Relaxed point defects in TiVB2C (R-3m)

Each is one defect in a periodic cell, named by the atoms that it adds and removes. Nearby atoms may have rearranged, and its site needn't be the most stable one. Unless it was free, the lattice is the bulk crystal's, which may come from another functional.

Cu in place of one C atom (B96C47CuTi48V48), relaxed in r2SCAN:
240
Lattice="-8.9891 5.1903 0.0001 17.9782 0 0 0 1.7297 -22.3176" pbc="T T T"
B -1.496 2.596 -20.713
B 1.498 2.596 -20.713
B 4.494 2.596 -20.716
B 7.492 2.593 -20.716
B 10.488 2.593 -20.716
B 13.487 2.596 -20.716
B -2.993 3.461 -20.712
B 0.001 3.46 -20.699
B 2.995 3.461 -20.712
B 5.994 3.46 -20.715
B 8.99 3.459 -20.715
B 11.987 3.46 -20.715
B -5.993 5.192 -20.716
B -2.994 5.19 -20.716
B 0.001 5.189 -20.713
B 2.996 5.19 -20.716
B 5.995 5.192 -20.716
B 8.99 5.192 -20.716
B -7.492 6.056 -20.712
B -4.494 6.055 -20.715
B -1.497 6.053 -20.712
B 1.499 6.053 -20.712
B 4.496 6.055 -20.715
B 7.494 6.056 -20.712
Ti 0.001 1.732 -19.078
Ti 2.996 1.731 -19.093
Ti 5.989 1.734 -19.098
Ti 8.99 1.729 -19.093
Ti 11.991 1.734 -19.098
Ti 14.984 1.731 -19.093
Ti -4.499 4.327 -19.098
Ti -1.495 4.323 -19.078
Ti 1.497 4.323 -19.078
Ti 4.501 4.327 -19.098
Ti 7.491 4.319 -19.098
Ti 10.49 4.319 -19.098
B -1.5 2.593 -17.475
B 1.502 2.593 -17.475
B 4.501 2.596 -17.505
B 7.489 2.599 -17.505
B 10.492 2.599 -17.505
B 13.479 2.596 -17.505
B 8.99 3.448 -17.523
B -3.01 3.461 -17.532
B 3.012 3.461 -17.532
B 5.994 3.46 -17.509
B 11.987 3.46 -17.509
B -5.99 5.185 -17.505
B -3.013 5.2 -17.524
B 0.001 5.194 -17.475
B 3.015 5.2 -17.524
B 5.992 5.185 -17.505
B 8.99 5.17 -17.524
B -7.484 6.042 -17.532
B 7.486 6.042 -17.532
B -4.504 6.061 -17.523
B -1.506 6.067 -17.532
B 1.508 6.067 -17.532
B 4.506 6.061 -17.523
B 0.001 3.46 -17.362
V 0.001 1.492 -15.997
V -1.702 4.443 -15.997
V 1.704 4.443 -15.997
V 2.989 1.735 -15.896
V 5.981 1.719 -15.905
V 8.99 1.723 -15.896
V 11.999 1.719 -15.905
V 14.991 1.735 -15.896
V -4.492 4.341 -15.906
V 4.494 4.341 -15.906
V 7.506 4.319 -15.906
V 10.475 4.319 -15.906
Cu 0.001 3.46 -14.867
C -2.998 3.461 -14.778
C 2.999 3.461 -14.778
C 5.993 3.46 -14.8
C 8.99 3.457 -14.786
C 11.987 3.46 -14.8
C -7.489 6.054 -14.778
C -4.497 6.057 -14.786
C -1.499 6.057 -14.778
C 1.501 6.057 -14.778
C 4.499 6.057 -14.787
C 7.491 6.054 -14.778
V 4.506 2.595 -13.623
V 7.486 2.607 -13.621
V 10.494 2.607 -13.621
V 13.474 2.595 -13.623
V -5.985 5.182 -13.622
V -2.982 5.182 -13.621
V 2.984 5.182 -13.621
V 5.987 5.182 -13.622
V 8.99 5.206 -13.621
V -1.649 2.51 -13.506
V 1.651 2.51 -13.506
V 0.001 5.367 -13.507
C 0.001 1.731 -12.42
C 3.023 1.716 -12.391
C 5.995 1.735 -12.414
C 11.985 1.735 -12.414
C 14.957 1.716 -12.391
C 8.99 1.76 -12.391
C -4.497 4.322 -12.414
C -1.497 4.326 -12.419
C 1.499 4.326 -12.419
C 4.499 4.322 -12.414
C 7.487 4.325 -12.415
C 10.493 4.325 -12.415
Ti 4.493 0.868 -11.155
Ti 13.488 0.868 -11.155
Ti 0.001 3.461 -11.191
Ti 5.993 3.461 -11.153
Ti 8.99 3.458 -11.155
Ti 11.987 3.461 -11.153
Ti -2.996 3.47 -11.135
Ti 2.998 3.47 -11.135
Ti -7.497 6.051 -11.135
Ti -1.505 6.052 -11.135
Ti 1.507 6.052 -11.135
Ti 7.499 6.051 -11.135
C -1.495 2.597 -9.875
C 1.497 2.597 -9.875
C 4.501 2.594 -9.877
C 7.49 2.601 -9.877
C 10.49 2.601 -9.877
C 13.479 2.594 -9.877
C -5.988 5.188 -9.877
C -2.991 5.189 -9.873
C 0.001 5.189 -9.874
C 2.993 5.189 -9.873
C 5.99 5.188 -9.877
C 8.99 5.196 -9.874
V 0.001 1.734 -8.676
V 3.004 1.728 -8.668
V 5.994 1.73 -8.681
V 8.99 1.738 -8.667
V 11.986 1.73 -8.681
V 14.976 1.728 -8.668
V -4.492 4.323 -8.683
V -1.494 4.324 -8.674
V 1.496 4.324 -8.673
V 4.494 4.323 -8.683
V 7.492 4.327 -8.683
V 10.489 4.327 -8.683
C 1.501 0.864 -7.517
C 4.497 0.865 -7.519
C 7.491 0.868 -7.517
C 10.489 0.868 -7.517
C 13.483 0.865 -7.519
C 16.479 0.864 -7.517
C -2.997 3.46 -7.518
C 0.001 3.46 -7.518
C 3 3.46 -7.518
C 5.994 3.461 -7.518
C 8.99 3.462 -7.521
C 11.986 3.461 -7.518
V -1.501 2.596 -6.422
V 1.503 2.596 -6.422
V 4.496 2.6 -6.411
V 7.49 2.597 -6.412
V 10.49 2.597 -6.412
V 13.484 2.6 -6.411
V -5.991 5.189 -6.412
V -2.999 5.19 -6.419
V 0.001 5.194 -6.42
V 3.001 5.19 -6.419
V 5.993 5.189 -6.412
V 8.99 5.183 -6.42
B 1.499 0.866 -4.817
B 4.495 0.866 -4.816
B 7.492 0.866 -4.816
B 10.488 0.866 -4.816
B 13.486 0.866 -4.816
B 16.481 0.866 -4.817
B 0.001 1.731 -4.823
B 2.997 1.731 -4.821
B 5.994 1.731 -4.822
B 8.99 1.73 -4.821
B 11.987 1.731 -4.822
B 14.983 1.731 -4.821
B -2.995 3.461 -4.815
B 0.001 3.461 -4.818
B 2.997 3.461 -4.815
B 5.994 3.461 -4.813
B 8.99 3.46 -4.815
B 11.987 3.461 -4.813
B -4.493 4.326 -4.821
B -1.497 4.326 -4.822
B 1.499 4.326 -4.822
B 4.496 4.326 -4.821
B 7.492 4.326 -4.821
B 10.488 4.326 -4.821
Ti -1.496 2.596 -3.241
Ti 1.498 2.596 -3.241
Ti 4.495 2.596 -3.241
Ti 7.492 2.596 -3.241
Ti 10.488 2.596 -3.241
Ti 13.485 2.596 -3.241
Ti -5.992 5.191 -3.241
Ti -2.995 5.191 -3.242
Ti 0.001 5.19 -3.241
Ti 2.997 5.191 -3.242
Ti 5.994 5.191 -3.241
Ti 8.99 5.192 -3.241
B 1.499 0.866 -1.62
B 4.495 0.866 -1.62
B 7.492 0.865 -1.621
B 10.488 0.865 -1.621
B 13.485 0.866 -1.62
B 16.481 0.866 -1.62
B 0.001 1.73 -1.615
B 2.997 1.731 -1.615
B 5.994 1.731 -1.617
B 8.99 1.73 -1.616
B 11.987 1.731 -1.617
B 14.983 1.731 -1.615
B -2.995 3.461 -1.62
B 0.001 3.461 -1.621
B 2.997 3.461 -1.62
B 5.994 3.461 -1.62
B 8.99 3.461 -1.62
B 11.986 3.461 -1.62
B -4.494 4.326 -1.616
B -1.497 4.325 -1.615
B 1.499 4.325 -1.615
B 4.496 4.326 -1.616
B 7.492 4.326 -1.615
B 10.488 4.326 -1.615
Ti 0.001 0.002 -0.006
Ti 2.997 0 -0.009
Ti 5.994 0.001 -0.008
Ti 11.987 0.001 -0.008
Ti 14.984 0 -0.009
Ti -4.494 2.596 -0.008
Ti -1.496 2.595 -0.006
Ti 1.498 2.595 -0.006
Ti 4.496 2.596 -0.008
Ti 7.492 2.595 -0.008
Ti 10.488 2.595 -0.008
Ti 0.001 5.19 -0.009
